Relaxed structures from a DFT study of Ge on S's site in free-standing monolayer 2H-MoS2

They can include metastable forms and reference structures, such as a clean host or a free molecule. Learned potentials proposed many of the starting structures, and made any amorphous part.

A slab (GeMo36S71, charge +2), relaxed in r2SCAN+rVV10:
108
Lattice="19.0338 0 0 -9.5169 16.4837 0 0 0 19" pbc="T T F"
S 0 1.842 7.441
S 6.345 1.845 7.547
S 12.689 1.845 7.546
S 3.176 1.862 7.493
S 15.858 1.862 7.492
S -1.608 4.555 7.495
S 1.61 4.554 7.496
S 4.768 4.582 7.547
S 14.266 4.583 7.546
S -3.179 7.318 7.543
S 0.001 7.315 7.53
S 3.18 7.317 7.543
S -1.59 10.068 7.543
S 1.591 10.068 7.543
S -3.179 12.82 7.545
S 0.001 12.82 7.543
S 3.18 12.819 7.544
S 9.518 12.81 7.546
S -7.921 15.548 7.483
S 7.923 15.548 7.482
S -4.753 15.574 7.534
S -1.584 15.573 7.542
S 1.585 15.573 7.542
S 4.754 15.574 7.533
S 9.517 1.84 7.551
S 7.934 4.583 7.556
S 11.1 4.583 7.555
S 6.35 7.325 7.556
S 9.517 7.325 7.559
S 12.685 7.325 7.556
S -4.764 10.069 7.553
S 4.766 10.068 7.553
S 7.934 10.068 7.558
S 11.101 10.068 7.558
S -6.358 12.814 7.551
S 6.36 12.814 7.55
Mo 0.001 0.04 8.955
Mo -1.558 2.714 9.023
Mo 1.558 2.714 9.024
Mo 3.152 0.031 9.059
Mo 6.343 0.008 9.097
Mo 9.518 0.004 9.102
Mo 12.692 0.009 9.096
Mo 15.883 0.032 9.059
Mo 4.746 2.753 9.102
Mo 7.929 2.752 9.11
Mo 11.105 2.752 9.11
Mo 14.289 2.753 9.1
Mo 0.001 5.446 9.054
Mo 3.168 5.478 9.095
Mo 6.346 5.494 9.113
Mo 9.517 5.495 9.117
Mo 12.689 5.494 9.112
Mo 15.867 5.478 9.095
Mo -1.586 8.227 9.093
Mo 1.587 8.227 9.093
Mo 4.759 8.235 9.109
Mo 7.932 8.239 9.117
Mo 11.103 8.239 9.117
Mo 14.276 8.235 9.109
Mo -3.175 10.986 9.103
Mo 0.001 10.984 9.097
Mo 3.177 10.986 9.102
Mo 6.35 10.988 9.113
Mo 9.518 10.985 9.118
Mo 12.685 10.988 9.113
Mo -4.77 13.744 9.097
Mo -1.589 13.739 9.098
Mo 1.591 13.739 9.097
Mo 4.771 13.744 9.096
Mo 7.951 13.744 9.099
Mo 11.084 13.743 9.1
S 3.106 1.834 10.62
S 15.929 1.834 10.619
S -1.55 4.506 10.604
S 1.55 4.505 10.605
S 0.001 7.282 10.631
S -4.777 15.59 10.636
S 4.778 15.59 10.634
S -7.951 15.651 10.619
S 7.953 15.651 10.619
S 6.335 1.833 10.658
S 9.518 1.831 10.665
S 12.7 1.833 10.657
S 4.752 4.579 10.66
S 7.93 4.577 10.673
S 11.105 4.577 10.672
S 14.283 4.579 10.659
S -3.161 7.311 10.655
S 3.162 7.311 10.655
S 6.342 7.324 10.672
S 9.518 7.324 10.676
S 12.693 7.324 10.672
S -4.755 10.07 10.665
S -1.583 10.062 10.652
S 1.584 10.062 10.652
S 4.756 10.071 10.665
S 7.929 10.07 10.675
S 11.106 10.07 10.675
S -6.353 12.832 10.656
S -3.179 12.826 10.654
S 0.001 12.819 10.652
S 3.18 12.826 10.653
S 6.355 12.832 10.655
S 9.517 12.817 10.665
S -1.589 15.57 10.655
S 1.591 15.57 10.654
Ge 0.002 0.858 11.559

A slab (GeMo36S71, charge +2), relaxed in r2SCAN+rVV10:
108
Lattice="19.0338 0 0 -9.5169 16.4837 0 0 0 19" pbc="T T F"
S -0.006 1.835 7.469
S 3.188 1.849 7.524
S 15.862 1.863 7.505
S -1.613 4.562 7.505
S 1.6 4.56 7.508
S -0.003 7.317 7.546
S -7.938 15.545 7.524
S 4.765 15.574 7.546
S 7.954 15.565 7.507
S 6.342 1.849 7.571
S 9.516 1.839 7.567
S 12.69 1.842 7.556
S 4.769 4.577 7.567
S 7.933 4.582 7.572
S 11.101 4.583 7.568
S 14.267 4.584 7.557
S -3.181 7.32 7.557
S 3.179 7.315 7.559
S 6.349 7.324 7.57
S 9.518 7.326 7.572
S 12.684 7.326 7.568
S -4.766 10.07 7.568
S -1.591 10.07 7.557
S 1.589 10.068 7.556
S 4.765 10.069 7.565
S 7.935 10.07 7.57
S 11.101 10.069 7.573
S -6.361 12.814 7.571
S -3.18 12.819 7.562
S -0.002 12.821 7.558
S 3.178 12.82 7.556
S 6.357 12.82 7.558
S 9.524 12.812 7.567
S -4.76 15.568 7.559
S -1.589 15.575 7.562
S 1.587 15.573 7.556
Mo 0.019 0.051 9.025
Mo -1.565 2.735 9.035
Mo 1.551 2.705 9.025
Mo 3.147 0.014 9.085
Mo 6.337 0.009 9.119
Mo 9.518 0.004 9.118
Mo 12.699 0.008 9.108
Mo 15.9 0.026 9.071
Mo 4.75 2.756 9.127
Mo 7.932 2.752 9.13
Mo 11.108 2.751 9.122
Mo 14.289 2.751 9.109
Mo -0.004 5.448 9.072
Mo 3.163 5.472 9.109
Mo 6.348 5.496 9.131
Mo 9.519 5.496 9.13
Mo 12.689 5.494 9.124
Mo 15.864 5.48 9.11
Mo -1.589 8.229 9.108
Mo 1.586 8.227 9.107
Mo 4.758 8.235 9.123
Mo 7.932 8.241 9.13
Mo 11.103 8.24 9.131
Mo 14.274 8.236 9.123
Mo -3.176 10.986 9.119
Mo 0 10.984 9.111
Mo 3.175 10.987 9.114
Mo 6.35 10.992 9.123
Mo 9.517 10.985 9.131
Mo 12.685 10.985 9.131
Mo -4.77 13.738 9.12
Mo -1.591 13.739 9.115
Mo 1.59 13.739 9.111
Mo 4.771 13.744 9.107
Mo 11.091 13.739 9.128
Mo 7.945 13.755 9.109
S 15.933 1.835 10.622
S -1.554 4.514 10.622
S 1.542 4.505 10.625
S -0.003 7.286 10.646
S 4.792 15.59 10.646
S 7.973 15.643 10.624
S 3.104 1.813 10.676
S 6.342 1.835 10.679
S 9.524 1.831 10.68
S 12.704 1.831 10.669
S 4.753 4.588 10.678
S 7.934 4.581 10.69
S 11.107 4.577 10.684
S 14.281 4.575 10.671
S -3.165 7.313 10.669
S 3.161 7.308 10.669
S 6.343 7.329 10.686
S 9.517 7.325 10.689
S 12.693 7.323 10.685
S -4.755 10.067 10.681
S -1.583 10.063 10.668
S 1.585 10.063 10.666
S 4.757 10.074 10.676
S 7.927 10.073 10.686
S 11.103 10.069 10.69
S -6.349 12.822 10.679
S -3.176 12.822 10.673
S 0.002 12.82 10.666
S 3.181 12.827 10.665
S 6.354 12.839 10.669
S 9.506 12.821 10.678
S -7.95 15.637 10.677
S -4.778 15.579 10.662
S -1.589 15.57 10.672
S 1.597 15.57 10.667
Ge 0.8 1.372 11.531

A slab (GeMo36S71, net moment 2 μB), relaxed in r2SCAN+rVV10:
108
Lattice="19.0338 0 0 -9.5169 16.4837 0 0 0 19" pbc="T T F"
S 0.001 1.831 7.666
S 3.184 1.832 7.69
S 6.347 1.833 7.732
S 9.516 1.833 7.737
S 12.687 1.833 7.728
S 15.852 1.833 7.686
S -1.592 4.587 7.686
S 1.593 4.586 7.689
S 4.761 4.579 7.732
S 7.931 4.579 7.739
S 11.102 4.579 7.736
S 14.273 4.58 7.726
S -3.175 7.327 7.727
S 0.001 7.331 7.722
S 3.176 7.325 7.731
S 6.346 7.325 7.739
S 9.517 7.326 7.74
S 12.688 7.326 7.736
S -4.76 10.073 7.737
S -1.587 10.075 7.731
S 1.588 10.074 7.732
S 4.761 10.072 7.738
S 7.932 10.072 7.739
S 11.103 10.073 7.738
S -6.346 12.818 7.732
S -3.172 12.819 7.734
S 0 12.82 7.734
S 3.173 12.818 7.732
S 6.347 12.818 7.73
S 9.518 12.818 7.731
S -7.926 15.558 7.692
S -4.753 15.565 7.726
S -1.585 15.568 7.734
S 1.585 15.568 7.732
S 4.755 15.564 7.722
S 7.93 15.559 7.689
Mo 0.001 0.023 9.213
Mo -1.568 2.737 9.21
Mo 1.567 2.735 9.212
Mo 3.159 0.008 9.26
Mo 6.343 0.001 9.286
Mo 9.518 -0.001 9.29
Mo 12.693 0.001 9.282
Mo 15.877 0.008 9.256
Mo 4.749 2.745 9.279
Mo 7.928 2.746 9.293
Mo 11.106 2.746 9.29
Mo 14.286 2.745 9.273
Mo -3.165 5.487 9.273
Mo 0 5.477 9.256
Mo 3.165 5.486 9.278
Mo 6.343 5.493 9.293
Mo 9.517 5.493 9.295
Mo 12.691 5.493 9.289
Mo -4.757 8.239 9.29
Mo -1.586 8.238 9.282
Mo 1.587 8.238 9.283
Mo 4.757 8.239 9.293
Mo 7.931 8.242 9.296
Mo 11.104 8.242 9.294
Mo -6.345 10.991 9.293
Mo -3.172 10.988 9.29
Mo 0.001 10.987 9.288
Mo 3.173 10.989 9.29
Mo 6.346 10.991 9.293
Mo 9.517 10.991 9.293
Mo -7.933 13.746 9.279
Mo -4.761 13.737 9.286
Mo -1.586 13.736 9.289
Mo 1.588 13.736 9.288
Mo 4.762 13.737 9.283
Mo 7.935 13.747 9.277
S 3.118 1.828 10.814
S 6.331 1.83 10.843
S 9.519 1.83 10.847
S 12.704 1.831 10.838
S 15.916 1.829 10.808
S -1.557 4.534 10.808
S 1.555 4.532 10.811
S 4.747 4.572 10.839
S 11.108 4.576 10.847
S 14.287 4.572 10.833
S -3.164 7.314 10.838
S 0 7.306 10.826
S 3.164 7.314 10.841
S 12.693 7.323 10.847
S -4.757 10.072 10.847
S -1.584 10.067 10.842
S 1.586 10.068 10.843
S 4.758 10.074 10.847
S 7.931 10.077 10.85
S 11.104 10.076 10.85
S -6.351 12.832 10.842
S -3.175 12.822 10.844
S 0.001 12.82 10.844
S 3.177 12.823 10.843
S 6.351 12.833 10.841
S 9.517 12.834 10.838
S -7.955 15.617 10.813
S -4.774 15.577 10.83
S -1.589 15.569 10.845
S 1.592 15.569 10.843
S 4.776 15.578 10.826
S 7.956 15.618 10.811
S 7.929 4.577 10.85
S 6.342 7.324 10.85
S 9.518 7.325 10.851
Ge 0 1.833 11.334

A slab (GeMo36S71), relaxed in r2SCAN+rVV10:
108
Lattice="19.0338 0 0 -9.5169 16.4837 0 0 0 19" pbc="T T F"
S -0.017 1.841 7.664
S 3.196 1.84 7.673
S 6.354 1.835 7.728
S 9.514 1.833 7.739
S 12.674 1.831 7.729
S 15.829 1.827 7.692
S -1.598 4.611 7.691
S 1.58 4.55 7.722
S 11.087 4.585 7.74
S 14.255 4.591 7.718
S -3.179 7.341 7.728
S 0.006 7.325 7.743
S 12.676 7.338 7.739
S -4.76 10.076 7.738
S -1.577 10.072 7.741
S -6.341 12.811 7.727
S -3.158 12.811 7.729
S 0.015 12.813 7.745
S -7.924 15.544 7.672
S -4.732 15.554 7.705
S -1.571 15.562 7.729
S 1.593 15.562 7.741
S 4.764 15.564 7.744
S 7.953 15.588 7.722
S 4.749 4.583 7.753
S 7.919 4.586 7.751
S 3.172 7.306 7.768
S 6.336 7.328 7.769
S 9.502 7.334 7.757
S 1.599 10.065 7.761
S 4.765 10.07 7.775
S 7.925 10.08 7.768
S 11.092 10.08 7.75
S 3.187 12.815 7.761
S 6.362 12.832 7.768
S 9.509 12.827 7.752
Mo 3.174 -0.001 9.236
Mo 0.098 0.058 9.213
Mo 1.582 2.635 9.212
Mo 17.426 2.763 9.221
Mo 9.521 -0.002 9.293
Mo 12.693 0.005 9.292
Mo 15.869 0.038 9.274
Mo 4.752 2.732 9.282
Mo 7.927 2.746 9.297
Mo 11.098 2.75 9.293
Mo 14.265 2.756 9.268
Mo -0.029 5.471 9.274
Mo 3.151 5.46 9.31
Mo 6.335 5.489 9.315
Mo 9.508 5.497 9.306
Mo 12.678 5.501 9.288
Mo 15.849 5.5 9.267
Mo -1.588 8.238 9.292
Mo 1.584 8.228 9.313
Mo 4.752 8.232 9.329
Mo 7.925 8.246 9.323
Mo 11.097 8.249 9.305
Mo 14.271 8.246 9.292
Mo -6.344 10.993 9.295
Mo -3.168 10.987 9.292
Mo 0.005 10.984 9.305
Mo 3.177 10.987 9.322
Mo 6.35 11 9.329
Mo 9.518 11 9.314
Mo -7.919 13.749 9.28
Mo -4.751 13.731 9.275
Mo -1.579 13.733 9.289
Mo 1.594 13.736 9.305
Mo 4.77 13.746 9.313
Mo 7.951 13.772 9.309
Mo -3.164 16.48 9.276
S 3.141 1.786 10.817
S 6.337 1.818 10.841
S 12.695 1.84 10.841
S 15.878 1.857 10.822
S 1.517 4.453 10.808
S -1.6 4.555 10.822
S 14.272 4.582 10.829
S -3.176 7.319 10.84
S -0.011 7.298 10.845
S -4.756 10.076 10.849
S -6.336 12.834 10.84
S -3.171 12.823 10.841
S -7.905 15.616 10.818
S -4.763 15.571 10.814
S -1.586 15.566 10.842
S 4.779 15.593 10.846
S 8.006 15.69 10.809
S 9.516 1.829 10.85
S 4.742 4.552 10.858
S 7.926 4.57 10.862
S 11.102 4.58 10.851
S 3.154 7.293 10.873
S 6.34 7.317 10.879
S 9.517 7.327 10.867
S 12.689 7.328 10.851
S -1.588 10.066 10.852
S 1.583 10.065 10.869
S 4.759 10.073 10.882
S 7.937 10.082 10.878
S 11.109 10.082 10.862
S 0.001 12.821 10.855
S 3.179 12.829 10.869
S 9.533 12.848 10.857
S 6.364 12.854 10.872
S 1.592 15.574 10.853
Ge -0.162 1.923 11.336

A slab (GeMo36S71, net moment 2 μB), relaxed in r2SCAN+rVV10:
108
Lattice="19.0338 0 0 -9.5169 16.4837 0 0 0 19" pbc="T T F"
S 15.852 1.827 7.842
S -1.586 4.585 7.846
S 1.593 4.612 7.839
S 7.907 15.545 7.838
S 0.008 1.827 7.909
S 3.182 1.825 7.866
S 6.347 1.83 7.868
S 9.518 1.831 7.866
S 12.688 1.831 7.863
S 4.765 4.579 7.86
S 7.937 4.576 7.862
S 11.109 4.577 7.865
S 14.281 4.576 7.869
S -3.172 7.325 7.865
S -0.002 7.332 7.86
S 3.177 7.339 7.851
S 6.35 7.326 7.855
S 9.524 7.323 7.861
S 12.694 7.323 7.866
S -4.758 10.072 7.868
S -1.591 10.076 7.863
S 1.582 10.079 7.854
S 4.757 10.074 7.852
S 7.934 10.07 7.855
S 11.108 10.071 7.863
S -6.343 12.82 7.87
S -3.177 12.824 7.87
S -0.007 12.824 7.862
S 3.164 12.82 7.854
S 6.336 12.81 7.851
S 9.521 12.816 7.861
S -7.925 15.566 7.869
S -4.766 15.572 7.881
S -1.592 15.569 7.869
S 1.58 15.569 7.861
S 4.751 15.565 7.858
Mo 3.167 0.005 9.437
Mo 6.344 0.002 9.429
Mo 9.515 -0.001 9.422
Mo 7.934 2.747 9.422
Mo 11.105 2.745 9.421
Mo 14.277 2.739 9.419
Mo 1.615 2.806 9.413
Mo 4.766 2.751 9.421
Mo 17.425 2.752 9.39
Mo -3.164 5.495 9.421
Mo 0.018 5.496 9.413
Mo 3.18 5.512 9.408
Mo 6.351 5.498 9.414
Mo 9.521 5.493 9.418
Mo 12.693 5.492 9.422
Mo -4.756 8.24 9.423
Mo -1.587 8.245 9.419
Mo 4.762 8.246 9.409
Mo 7.934 8.24 9.412
Mo 11.107 8.239 9.419
Mo 1.589 8.25 9.41
Mo -6.344 10.987 9.424
Mo -3.173 10.99 9.424
Mo -0.002 10.991 9.416
Mo 3.17 10.99 9.41
Mo 6.343 10.984 9.409
Mo 9.517 10.983 9.415
Mo -4.761 13.736 9.43
Mo -1.589 13.738 9.424
Mo 1.583 13.736 9.415
Mo 4.752 13.729 9.409
Mo 7.919 13.723 9.408
Mo 11.103 13.731 9.423
Mo 9.473 16.434 9.413
Mo 3.168 16.482 9.416
Mo 6.35 16.469 9.41
S 3.175 1.848 10.985
S 6.348 1.836 10.981
S 9.519 1.831 10.978
S 12.691 1.826 10.976
S 15.878 1.816 10.966
S -1.564 4.565 10.965
S 1.6 4.615 10.982
S 4.764 4.59 10.968
S 7.934 4.582 10.974
S 11.106 4.577 10.977
S 14.281 4.574 10.974
S -3.167 7.325 10.978
S 0.005 7.331 10.967
S 3.178 7.339 10.966
S 6.347 7.33 10.968
S 9.518 7.325 10.972
S 12.691 7.323 10.977
S -4.757 10.071 10.98
S -1.584 10.075 10.976
S 1.587 10.076 10.969
S 4.757 10.074 10.965
S 7.928 10.07 10.968
S 11.101 10.07 10.975
S -6.347 12.817 10.983
S -3.172 12.82 10.982
S 0.001 12.82 10.974
S 3.17 12.818 10.968
S 6.335 12.81 10.966
S 9.509 12.812 10.969
S 7.903 15.541 10.982
S -7.947 15.564 10.983
S -4.76 15.569 10.985
S -1.585 15.568 10.981
S 1.585 15.565 10.974
S 4.756 15.561 10.965
Ge 0.085 1.795 11.162

A slab (GeMo36S71, charge +1, net moment 1 μB), relaxed in r2SCAN+rVV10:
108
Lattice="19.0338 0 0 -9.5169 16.4837 0 0 0 19" pbc="T T F"
S -0.005 1.828 7.588
S 15.846 1.837 7.634
S 3.166 1.858 7.645
S -1.601 4.6 7.61
S 1.605 4.558 7.645
S -7.919 15.545 7.611
S 7.929 15.553 7.634
S 6.339 1.843 7.698
S 9.515 1.839 7.706
S 12.69 1.841 7.697
S 4.759 4.578 7.704
S 7.926 4.58 7.71
S 11.095 4.579 7.702
S 14.263 4.58 7.681
S -3.179 7.335 7.672
S 0.008 7.333 7.67
S 3.18 7.315 7.698
S 6.343 7.32 7.709
S 9.51 7.322 7.705
S 12.682 7.325 7.691
S -4.759 10.072 7.683
S -1.581 10.078 7.68
S 1.596 10.074 7.692
S 4.764 10.067 7.706
S 7.928 10.066 7.702
S 11.099 10.067 7.691
S -6.339 12.809 7.671
S -3.165 12.821 7.68
S 0.009 12.825 7.691
S 3.181 12.82 7.698
S 6.354 12.816 7.696
S 9.511 12.809 7.68
S -4.747 15.57 7.67
S -1.58 15.575 7.692
S 1.59 15.574 7.698
S 4.759 15.567 7.691
Mo 0.029 0.018 9.131
Mo -1.557 2.763 9.131
Mo 3.147 0.008 9.194
Mo 6.34 0.004 9.242
Mo 15.893 0.018 9.208
Mo 1.53 2.715 9.165
Mo 14.293 2.754 9.236
Mo -3.167 5.492 9.216
Mo -0.006 5.467 9.194
Mo 12.688 5.496 9.25
Mo -4.758 8.241 9.24
Mo -1.586 8.237 9.228
Mo 1.588 8.235 9.242
Mo -6.345 10.989 9.24
Mo -3.171 10.989 9.237
Mo 0.004 10.988 9.243
Mo 9.518 10.987 9.249
Mo -7.929 13.74 9.214
Mo -4.761 13.737 9.228
Mo -1.585 13.739 9.243
Mo 7.946 13.749 9.236
Mo 9.519 0.003 9.256
Mo 12.699 0.008 9.25
Mo 4.735 2.744 9.251
Mo 7.924 2.749 9.264
Mo 11.107 2.751 9.261
Mo 3.159 5.474 9.25
Mo 6.339 5.49 9.267
Mo 9.514 5.494 9.265
Mo 4.757 8.234 9.263
Mo 7.929 8.239 9.265
Mo 11.102 8.241 9.253
Mo 3.177 10.989 9.256
Mo 6.35 10.99 9.261
Mo 1.594 13.74 9.252
Mo 4.771 13.74 9.25
S -1.559 4.541 10.747
S -7.948 15.607 10.745
S 3.078 1.815 10.755
S 6.324 1.825 10.807
S 9.517 1.831 10.816
S 12.712 1.839 10.805
S 15.952 1.838 10.77
S 1.526 4.506 10.755
S 4.741 4.568 10.813
S 7.927 4.576 10.823
S 11.108 4.581 10.817
S 14.291 4.584 10.789
S -3.164 7.316 10.785
S -0.003 7.296 10.773
S 3.157 7.31 10.807
S 6.34 7.323 10.823
S 9.52 7.327 10.818
S 12.695 7.328 10.805
S -4.755 10.074 10.795
S -1.585 10.065 10.792
S 1.584 10.067 10.802
S 4.759 10.073 10.816
S 7.936 10.076 10.816
S 11.108 10.077 10.805
S -6.349 12.832 10.784
S -3.178 12.824 10.792
S 0.001 12.82 10.801
S 3.182 12.826 10.809
S 6.363 12.836 10.804
S 9.53 12.831 10.788
S -4.785 15.579 10.773
S -1.592 15.568 10.803
S 1.596 15.572 10.809
S 4.791 15.586 10.788
S 7.981 15.645 10.769
Ge -0.428 1.582 11.412

A slab (GeMo36S71, charge +1, net moment 3 μB), relaxed in r2SCAN+rVV10:
108
Lattice="19.0338 0 0 -9.5169 16.4837 0 0 0 19" pbc="T T F"
S 0 1.831 7.821
S 3.184 1.835 7.794
S 6.349 1.834 7.816
S 9.517 1.833 7.817
S 12.686 1.834 7.816
S 15.85 1.835 7.794
S -1.595 4.587 7.795
S 1.595 4.587 7.794
S 4.763 4.581 7.818
S 7.933 4.58 7.816
S 11.102 4.58 7.816
S 14.271 4.581 7.818
S -3.176 7.328 7.815
S 0 7.323 7.819
S 3.177 7.328 7.815
S 6.347 7.326 7.816
S 9.517 7.325 7.816
S 12.687 7.326 7.816
S -4.76 10.072 7.817
S -1.587 10.072 7.815
S 1.588 10.072 7.814
S 4.761 10.072 7.816
S 7.932 10.07 7.816
S 11.103 10.071 7.816
S -6.345 12.815 7.816
S -3.173 12.82 7.815
S 0 12.82 7.816
S 3.174 12.82 7.814
S 6.345 12.816 7.815
S 9.517 12.815 7.817
S -7.928 15.555 7.794
S -4.76 15.568 7.82
S -1.586 15.569 7.815
S 1.586 15.569 7.815
S 4.761 15.569 7.819
S 7.928 15.556 7.793
Mo 1.599 2.755 9.343
Mo 17.435 2.754 9.345
Mo 9.517 16.468 9.343
Mo 3.158 0.008 9.365
Mo 6.346 0.003 9.373
Mo 9.517 0 9.372
Mo 12.689 0.002 9.371
Mo 15.876 0.008 9.364
Mo 4.761 2.747 9.372
Mo 7.932 2.749 9.374
Mo 11.103 2.749 9.373
Mo 14.273 2.747 9.371
Mo -3.174 5.496 9.371
Mo 0 5.478 9.365
Mo 3.174 5.496 9.371
Mo 6.349 5.496 9.373
Mo 9.517 5.495 9.373
Mo 12.685 5.496 9.373
Mo -1.589 8.241 9.372
Mo 1.59 8.241 9.371
Mo 4.761 8.241 9.373
Mo 7.932 8.241 9.373
Mo 11.102 8.241 9.373
Mo 14.273 8.241 9.374
Mo -3.173 10.988 9.372
Mo 0 10.987 9.371
Mo 3.173 10.988 9.372
Mo 6.346 10.987 9.373
Mo 9.517 10.984 9.373
Mo 12.688 10.987 9.374
Mo -7.93 13.734 9.371
Mo -4.76 13.733 9.373
Mo -1.587 13.737 9.371
Mo 1.588 13.737 9.371
Mo 4.761 13.733 9.371
Mo 7.93 13.734 9.371
S 3.165 1.829 10.923
S 6.347 1.831 10.93
S 9.517 1.831 10.93
S 12.687 1.831 10.929
S 15.868 1.828 10.923
S -1.58 4.574 10.922
S 1.581 4.574 10.922
S 4.764 4.581 10.927
S 7.933 4.58 10.931
S 11.102 4.579 10.931
S 14.27 4.581 10.927
S -3.173 7.328 10.929
S 0.001 7.318 10.921
S 3.174 7.328 10.929
S 6.347 7.326 10.931
S 9.517 7.325 10.93
S 12.687 7.326 10.931
S -4.759 10.072 10.93
S -1.585 10.072 10.928
S 1.586 10.072 10.928
S 4.759 10.073 10.929
S 7.931 10.071 10.93
S 11.103 10.071 10.931
S -6.344 12.818 10.93
S -3.172 12.821 10.929
S 0.001 12.82 10.926
S 3.173 12.821 10.928
S 6.344 12.818 10.929
S 9.517 12.814 10.927
S -7.932 15.575 10.923
S -4.765 15.572 10.922
S -1.586 15.568 10.929
S 1.587 15.567 10.928
S 4.766 15.571 10.921
S 7.933 15.575 10.922
Ge 0.005 1.829 11.207

A slab (GeMo36S71, charge +2), relaxed in HSE06:
108
Lattice="18.902 0 0 -9.451 16.3696 0 0 0 19" pbc="T T F"
S 0 1.83 7.436
S 6.3 1.834 7.534
S 9.451 1.828 7.537
S 12.602 1.834 7.534
S 3.151 1.853 7.484
S 15.751 1.853 7.483
S -1.598 4.522 7.486
S 1.598 4.522 7.486
S 4.734 4.551 7.534
S 7.879 4.553 7.541
S 11.024 4.553 7.541
S 14.168 4.551 7.534
S -3.158 7.268 7.528
S 0 7.266 7.516
S 3.158 7.268 7.528
S 6.305 7.275 7.541
S 9.451 7.276 7.545
S 12.597 7.275 7.541
S -4.732 10 7.538
S -1.579 10 7.527
S 1.579 10 7.527
S 4.732 10 7.538
S 7.879 10 7.544
S 11.023 10 7.544
S -6.316 12.728 7.538
S -3.158 12.733 7.53
S 0 12.733 7.527
S 3.158 12.733 7.53
S 6.316 12.728 7.538
S 9.451 12.723 7.536
S -7.871 15.442 7.477
S 7.871 15.442 7.476
S -4.722 15.468 7.521
S -1.574 15.467 7.528
S 1.574 15.467 7.528
S 4.722 15.468 7.521
Mo 0 0.04 8.947
Mo 3.129 0.032 9.041
Mo 15.773 0.032 9.041
Mo -1.548 2.698 9.007
Mo 1.548 2.697 9.008
Mo 0 5.411 9.035
Mo 6.298 0.01 9.075
Mo 9.451 0.005 9.08
Mo 12.605 0.01 9.075
Mo 4.712 2.735 9.081
Mo 7.874 2.734 9.088
Mo 11.029 2.734 9.088
Mo 14.191 2.735 9.081
Mo 3.146 5.442 9.073
Mo 15.757 5.442 9.073
Mo 6.301 5.457 9.09
Mo 9.451 5.458 9.094
Mo 12.601 5.457 9.09
Mo -1.576 8.172 9.07
Mo 1.576 8.172 9.07
Mo 4.725 8.179 9.086
Mo 7.876 8.184 9.094
Mo 11.026 8.184 9.095
Mo 14.177 8.179 9.086
Mo -3.154 10.912 9.079
Mo 0 10.909 9.073
Mo 3.154 10.912 9.079
Mo 6.305 10.913 9.091
Mo 9.451 10.911 9.096
Mo 12.597 10.913 9.091
Mo -1.579 13.645 9.075
Mo 1.579 13.645 9.075
Mo 7.895 13.649 9.082
Mo 11.007 13.649 9.082
Mo -4.737 13.65 9.075
Mo 4.737 13.65 9.075
S 3.086 1.822 10.596
S 6.291 1.821 10.629
S 9.451 1.82 10.634
S 12.611 1.821 10.629
S 15.817 1.821 10.595
S -1.541 4.482 10.579
S 1.541 4.482 10.579
S 4.719 4.55 10.632
S 7.875 4.547 10.642
S 11.028 4.547 10.642
S 14.184 4.55 10.632
S 0 7.236 10.601
S -3.14 7.263 10.625
S 3.14 7.262 10.625
S 6.297 7.275 10.641
S 9.451 7.275 10.645
S 12.605 7.275 10.641
S -4.721 10.002 10.634
S -1.573 9.994 10.621
S 1.573 9.994 10.62
S 4.722 10.002 10.634
S 7.873 10.001 10.644
S 11.029 10.001 10.644
S -6.307 12.742 10.627
S -3.156 12.738 10.623
S 0 12.732 10.62
S 3.156 12.738 10.623
S 6.308 12.742 10.627
S 9.451 12.727 10.639
S -7.894 15.541 10.594
S -4.743 15.482 10.606
S -1.579 15.463 10.624
S 1.579 15.463 10.624
S 4.743 15.482 10.606
S 7.895 15.541 10.595
Ge 0.002 0.861 11.564
